Relaxed surfaces of MnN2H4SO4 (Pccn)

Miller indices refer to the conventional cell with roughly a = 6.4 Å, b = 7.9 Å, c = 9.1 Å. A slab's termination, or an adsorbate's site, needn't be the most stable one. Unless it was free, the lattice is the bulk crystal's, which may come from another functional.

A (101) slab (32 H, 8 Mn, 16 N, 32 O and 8 S atoms), relaxed in r2SCAN:
96
Lattice="7.8732 0 0 0 11.0734 0 0 0 26.0932" pbc="T T F"
N 5.461 2.87 7.29
H 4.59 3.394 7.326
H 5.274 1.907 7.543
O 2.386 4.343 7.61
H 6.952 4.097 7.812
N 6.388 3.387 8.27
O 4.826 9.655 8.512
O 6.426 0.396 8.731
S 1.895 4.613 8.935
O 0.717 5.57 8.894
H 5.903 3.857 9.035
O 7.174 9.198 8.989
H 3.079 10.864 9.111
S 6.005 10.124 9.206
Mn 7.719 1.953 9.306
Mn 0.188 7.432 9.409
H 2.95 1.382 9.493
O 1.39 3.357 9.595
H 1.019 10.52 9.567
H 5.034 7.204 9.741
N 2.761 0.441 9.831
O 2.936 5.198 9.812
N 1.306 0.343 9.957
O 1.83 8.261 10.317
N 5.185 7.105 10.743
O 5.752 10.2 10.683
H 1.134 0.27 10.96
N 6.619 6.9 10.965
H 4.957 8.023 11.124
H 6.702 5.92 11.24
O 7.069 2.234 11.27
O 5.653 4.199 11.313
O 4.674 2.026 11.613
Mn 3.99 0.006 11.687
H 0.994 3.642 11.729
Mn 3.89 5.508 11.652
H 6.852 7.443 11.799
S 2.03 8.276 11.794
S 5.87 2.847 11.893
O 3.227 9.088 12.092
O 2.265 6.89 12.278
H 2.927 3.037 12.433
H 1.118 5.133 12.369
O 0.825 8.822 12.441
H 6.809 10.756 12.371
N 1.253 4.144 12.578
O 2.164 0.779 12.744
N 2.699 3.987 12.72
O 6.101 2.934 13.351
N 6.636 10.799 13.375
N 5.19 10.642 13.518
H 6.865 0.676 13.663
H 2.873 4.031 13.724
O 4.761 5.963 13.655
H 5.055 9.654 13.727
O 6.201 7.895 13.817
O 7.164 5.697 14.004
S 1.934 0.866 14.202
S 5.967 6.51 14.301
H 2.916 7.342 14.296
H 4.931 0.072 14.366
Mn 0.053 3.706 14.409
Mn 7.826 9.278 14.443
O 0.738 1.686 14.482
O 3.133 1.478 14.825
O 1.716 10.587 14.782
H 2.766 8.866 14.855
H 1.02 6.762 14.972
H 5.071 3.441 15.135
N 2.682 7.886 15.129
O 1.815 4.586 15.413
N 1.249 7.681 15.352
O 5.766 6.525 15.778
N 5.243 3.369 16.138
N 6.697 3.271 16.264
O 6.872 9.588 16.282
H 1.098 7.583 16.354
O 5.326 0.355 16.502
H 4.955 4.265 16.528
H 6.886 2.33 16.603
Mn 4.125 7.354 16.686
Mn 3.781 1.759 16.79
S 2.068 4.662 16.89
H 7.015 3.921 16.984
O 3.237 5.588 17.107
H 1.962 10.931 17.057
O 4.654 9.215 17.202
S 5.832 10.172 17.161
O 2.49 3.316 17.365
O 0.889 5.13 17.585
N 2.448 0.325 17.823
H 3.011 10.687 18.28
O 6.324 10.441 18.485
H 1.336 1.806 18.553
H 0.651 0.319 18.768
N 1.522 0.842 18.804

A (011) slab (32 H, 8 Mn, 16 N, 32 O and 8 S atoms), relaxed in r2SCAN:
96
Lattice="6.3873 0 0 0 11.992 0 0 0 29.8032" pbc="T T F"
H 6.115 11.344 7.231
N 5.581 10.544 7.557
H 6.267 9.844 7.827
H 4.589 11.911 8.652
N 4.963 10.973 8.819
H 4.16 10.357 8.941
O 4.633 1.933 8.99
O 2.765 8.496 9.805
O 0.396 9.032 9.954
O 1.136 6.723 10.053
H 4.054 6.86 10.127
S 4.949 2.081 10.393
S 1.493 8.139 10.419
Mn 6.256 11.034 10.57
O 5.407 3.48 10.71
Mn 6.303 5.256 10.703
O 6.056 1.16 10.8
N 4.484 6.427 10.946
H 2.478 11.962 11.084
O 3.762 1.796 11.246
H 3.757 5.833 11.35
H 4.753 8.377 11.358
N 1.769 11.471 11.63
N 4.664 7.521 11.901
O 1.563 8.243 11.906
H 2.228 10.64 12.002
O 4.975 10.489 12.082
H 5.569 7.38 12.347
H 0.702 0.905 12.51
O 0.306 5.334 12.742
N 1.521 0.358 12.78
O 1.714 3.398 13.03
H 5.221 3.609 13.084
O 2.701 5.607 13.054
Mn 3.157 1.781 13.295
S 1.518 4.796 13.439
Mn 3.038 7.767 13.408
S 4.7 10.678 13.534
H 1.236 11.753 13.556
O 4.477 0.111 13.838
O 3.472 9.898 13.841
N 4.842 3.091 13.874
H 5.606 2.508 14.215
O 5.852 10.186 14.316
H 0.575 8.379 14.375
H 4.313 4.93 14.492
N 4.595 4.06 14.94
O 1.309 4.918 14.894
O 4.503 7.178 14.909
N 1.402 8.036 14.863
H 1.12 7.165 15.311
H 3.768 3.716 15.428
O 2.659 1.91 15.487
H 2.413 9.588 15.589
N 1.648 9.005 15.929
O 0.278 2.198 15.962
O 1.284 11.985 15.966
H 4.43 0.343 16.247
S 1.506 1.417 16.269
Mn 6.232 4.329 16.395
S 4.712 7.3 16.364
Mn 6.351 10.314 16.508
O 5.895 6.488 16.749
H 2.027 8.487 16.719
O 4.907 8.698 16.774
N 4.715 11.738 17.023
O 3.5 6.762 17.061
H 3.895 11.191 17.294
H 2.376 4.716 17.456
O 1.781 1.607 17.721
H 5.422 1.456 17.802
O 4.756 3.853 17.898
N 1.471 4.575 17.903
N 4.963 0.624 18.173
H 1.56 3.719 18.445
H 0.564 6.263 18.454
O 0.569 10.3 18.557
H 5.671 0.134 18.719
N 1.291 5.669 18.857
O 2.862 10.935 19.003
Mn 3.109 6.84 19.1
O 2.213 8.616 19.094
Mn 3.062 1.061 19.233
S 4.687 3.957 19.384
S 1.756 10.015 19.41
H 0.86 5.236 19.676
O 4.33 5.372 19.75
O 3.589 3.063 19.849
O 5.958 3.6 19.998
O 1.439 10.163 20.813
H 0.966 1.738 20.862
N 1.769 1.122 20.984
H 1.395 0.185 21.152
H 3.073 2.252 21.976
N 2.387 1.551 22.246
H 2.922 0.752 22.572

A (111) slab (48 H, 12 Mn, 24 N, 48 O and 12 S atoms), relaxed in r2SCAN:
144
Lattice="10.1383 0 0 4.0241 10.3163 0 0 0 27.9533" pbc="T T F"
H 6.552 3.96 7.068
H 8.894 4.003 7.215
N 7.064 4.809 7.297
O 1.271 0.365 7.399
O 4.9 0.2 7.501
H 12.104 7.249 7.877
N 8.281 4.32 7.962
H 6.52 5.222 8.051
H 8.744 5.139 8.35
O 9.594 1.668 8.38
O 6.424 1.914 8.352
H 7.409 8.878 8.427
H 12.547 8.675 8.547
S 0.555 0.707 8.597
S 5.504 0.798 8.662
N 12.141 7.758 8.755
O 3.963 9.774 9.221
Mn 8.085 2.713 9.445
H 2.983 6.09 9.376
N 7.035 8.863 9.375
O 10.317 10.085 9.437
O 4.452 1.304 9.622
O 11.64 4.33 9.551
N 3.002 7.087 9.594
H 7.029 9.856 9.623
O 1.479 1.254 9.654
Mn 2.941 2.745 9.741
Mn 5.011 8.061 9.761
Mn 10.219 8.084 9.835
O 4.374 4.361 9.864
O 5.963 6.156 10.049
O 9.964 5.986 10.071
N 8.032 8.217 10.239
H 7.663 7.281 10.414
H 12.772 7.144 10.544
S 10.663 4.767 10.582
O 6.63 3.925 10.703
S 5.504 4.87 10.671
H 7.551 0.444 10.787
O 9.659 3.716 10.836
N 8.011 1.281 11.145
H 7.977 8.71 11.133
H 9.637 0.13 11.196
H 4.762 1.654 11.636
O 11.306 8.373 11.606
H 9.888 1.654 11.654
N 9.255 0.866 11.791
O 11.389 5.09 11.833
O 4.8 8.45 11.78
H 7.422 1.63 11.898
N 2.943 2.399 11.902
H 2.301 1.628 12.086
O 5.043 5.129 12.062
H 8.166 4.597 12.323
N 4.231 1.979 12.447
H 2.618 3.181 12.467
O 6.551 9.881 12.649
H 4.697 2.821 12.783
H 8.535 6.093 12.847
O 9.59 9.619 12.761
H 3.484 6.267 12.941
S 10.675 8.634 12.929
S 5.608 8.784 12.975
N 8.152 5.198 13.148
O 6.39 7.608 13.414
O 10.106 7.368 13.461
O 7.552 1.897 13.905
N 3.089 6.431 13.867
O 11.71 9.121 13.861
Mn 4.102 0.388 13.977
Mn 9.171 0.388 13.977
H 9.149 3.651 13.96
Mn 6.114 5.546 13.977
Mn 11.183 5.546 13.977
H 3.079 7.442 13.994
O 4.676 9.196 14.049
O 10.657 1.972 14.092
N 9.139 4.662 14.086
O 5.838 3.484 14.539
O 2.123 3.724 14.493
N 4.076 5.895 14.805
S 6.62 2.309 14.978
S 1.553 2.458 15.024
H 8.744 4.826 15.012
H 3.693 5 15.107
O 2.639 1.474 15.192
H 7.531 8.271 15.171
O 5.678 1.211 15.304
H 9.61 7.911 15.486
N 7.997 9.113 15.507
H 4.062 6.496 15.63
O 7.185 5.963 15.891
H 9.927 9.464 15.868
O 10.978 6.003 16.12
N 9.286 8.694 16.051
H 4.807 9.462 16.055
O 7.428 2.642 16.173
N 13.112 10.226 16.163
O 11.061 2.72 16.347
H 7.466 9.438 16.318
H 12.479 9.438 16.299
H 8.706 0.646 16.758
H 4.251 2.382 16.821
N 4.217 9.811 16.808
O 12.707 7.377 17.117
H 0.654 0.332 17.167
S 6.724 6.223 17.282
O 5.598 7.167 17.251
H 9.595 3.949 17.409
S 11.704 6.326 17.371
H 4.566 3.812 17.539
N 4.196 2.876 17.714
O 6.266 4.937 17.904
O 2.265 5.107 17.882
Mn 2.009 3.008 18.118
O 7.854 6.732 18.089
Mn 7.217 3.031 18.192
Mn 9.288 8.348 18.213
H 5.199 1.236 18.33
O 7.777 9.788 18.331
O 10.749 9.839 18.299
N 9.226 4.005 18.36
O 10.727 6.762 18.402
O 1.912 1.008 18.516
Mn 4.144 8.38 18.508
N 5.194 2.23 18.578
H 9.245 5.002 18.577
O 8.265 1.318 18.732
N 10.225 3.335 19.198
S 6.724 10.294 19.291
S 7.65 0.069 19.356
H 9.82 2.417 19.406
H 4.819 2.215 19.526
H 3.484 5.954 19.603
O 5.804 9.179 19.602
O 12.773 9.425 19.574
H 5.708 5.87 19.903
N 3.947 6.773 19.991
H 10.262 3.843 20.076
O 3.305 0.576 20.452
O 6.933 0.412 20.554
N 5.164 6.283 20.656
H 3.334 7.09 20.738
H 5.676 7.133 20.885

A (001) slab (32 H, 8 Mn, 16 N, 32 O and 8 S atoms), relaxed in r2SCAN:
96
Lattice="6.3873 0 0 0 7.8732 0 0 0 33.8803" pbc="T T F"
O 5.091 4.711 7.297
O 4.477 7.099 7.294
S 4.788 5.907 8.051
H 4.63 0.868 8.305
H 4.942 3.06 8.302
O 3.621 5.618 8.998
O 5.965 6.2 8.984
N 4.722 1.24 9.26
N 4.854 2.69 9.258
H 3.839 1.044 9.726
H 5.738 2.887 9.719
H 0.737 5.07 10.043
H 2.462 6.742 10.068
Mn 3.356 4.046 10.239
Mn 6.227 7.761 10.238
N 1.481 5.174 10.741
N 1.707 6.627 10.752
O 0.426 1.657 11.358
O 2.769 2.275 11.36
H 1.071 4.932 11.642
H 2.104 6.859 11.662
O 4.62 4.694 11.773
O 4.962 7.112 11.771
S 1.597 1.966 12.224
S 4.791 5.904 12.606
O 1.901 0.791 13.069
H 5.198 0.987 13.052
H 4.386 2.952 13.057
O 1.291 3.143 13.066
O 5.995 5.708 13.445
O 3.587 6.101 13.445
N 4.9 1.245 13.992
N 4.685 2.69 13.995
H 5.703 1.092 14.601
H 3.885 2.84 14.607
Mn 3.164 0.014 14.665
Mn 0.034 3.923 14.665
H 2.538 5.044 14.829
H 0.655 6.767 14.84
N 1.712 5.182 15.41
N 1.486 6.627 15.414
O 2.784 1.709 15.996
O 0.413 2.227 15.997
O 5.046 4.713 16.187
O 4.54 7.096 16.186
H 1.982 4.916 16.356
H 1.223 6.889 16.362
S 1.599 1.968 16.857
S 4.792 5.905 17.023
H 4.417 0.984 17.518
H 5.176 2.957 17.525
O 1.346 0.777 17.695
O 1.852 3.16 17.693
O 3.606 5.646 17.883
O 5.977 6.165 17.884
N 4.68 1.246 18.467
N 4.906 2.691 18.47
H 3.849 1.106 19.04
H 5.732 2.829 19.051
Mn 3.227 3.951 19.215
Mn 6.357 7.86 19.216
H 0.691 5.033 19.273
H 2.51 6.781 19.279
N 1.492 5.183 19.885
N 1.707 6.628 19.889
O 0.393 1.772 20.435
O 2.802 2.165 20.435
O 4.484 4.73 20.814
H 1.192 4.921 20.823
H 2.005 6.886 20.828
O 5.094 7.082 20.811
S 1.597 1.969 21.274
S 4.79 5.907 21.657
O 1.768 0.761 22.109
O 1.426 3.179 22.107
H 5.297 1.014 22.218
H 4.264 2.941 22.238
O 5.963 5.598 22.52
O 3.62 6.217 22.522
N 4.901 1.246 23.128
N 4.675 2.699 23.139
Mn 3.033 0.112 23.642
Mn 0.162 3.828 23.641
H 5.656 1.132 23.812
H 3.931 2.804 23.837
H 2.545 4.986 24.161
H 0.646 6.829 24.155
N 1.66 5.183 24.622
N 1.528 6.633 24.62
O 2.772 1.674 24.896
O 0.428 2.256 24.883
H 1.748 4.813 25.578
H 1.436 7.005 25.575
S 1.595 1.966 25.829
O 1.283 0.774 26.586
O 1.898 3.162 26.583
